Relaxed point defects in Fe4AlSi3 (P4/mmm)

Each is one defect in a periodic cell, named by the atoms that it adds and removes. Nearby atoms may have rearranged, and its site needn't be the most stable one. Unless it was free, the lattice is the bulk crystal's, which may come from another functional.

One interstitial H atom (Al4Fe16HSi12), relaxed in r2SCAN with the lattice free:
33
Lattice="0 -7.762 0 0 0 11.0443 -3.9078 -3.881 16.5664" pbc="T T T"
Fe -0.004 -1.94 1.423
Fe -0.029 -5.821 1.494
Si -0.007 -3.87 2.77
Si -0.007 -0.01 2.77
Fe -0.01 -5.821 4.107
Al -0.001 -7.753 5.521
Al -0.001 -3.889 5.521
Fe -0.01 -5.821 6.935
Si -0.007 -3.87 8.272
Si -1.954 -1.94 8.299
Si -0.007 -0.01 8.272
Fe -0.029 -5.821 9.548
Fe -1.957 -7.754 9.622
Fe -1.957 -3.888 9.622
Fe -0.004 -1.94 9.619
Si -1.965 -9.702 11.043
Si -2.022 -5.821 11.043
Al -0.012 -3.851 11.043
Al -0.012 -0.029 11.043
Fe -1.957 -7.754 12.464
Fe -1.957 -3.888 12.464
Si -1.972 -5.821 13.829
Si -1.954 -1.94 13.787
Fe -1.966 -7.781 15.148
Fe -1.966 -3.861 15.148
H -3.649 -9.702 16.565
Si -1.957 -5.821 16.565
Si -1.827 -1.94 16.565
Fe -1.966 -7.781 17.982
Fe -1.966 -3.861 17.982
Si -1.972 -5.821 19.302
Fe -3.903 -5.821 20.656
Fe -3.903 -5.821 23.519
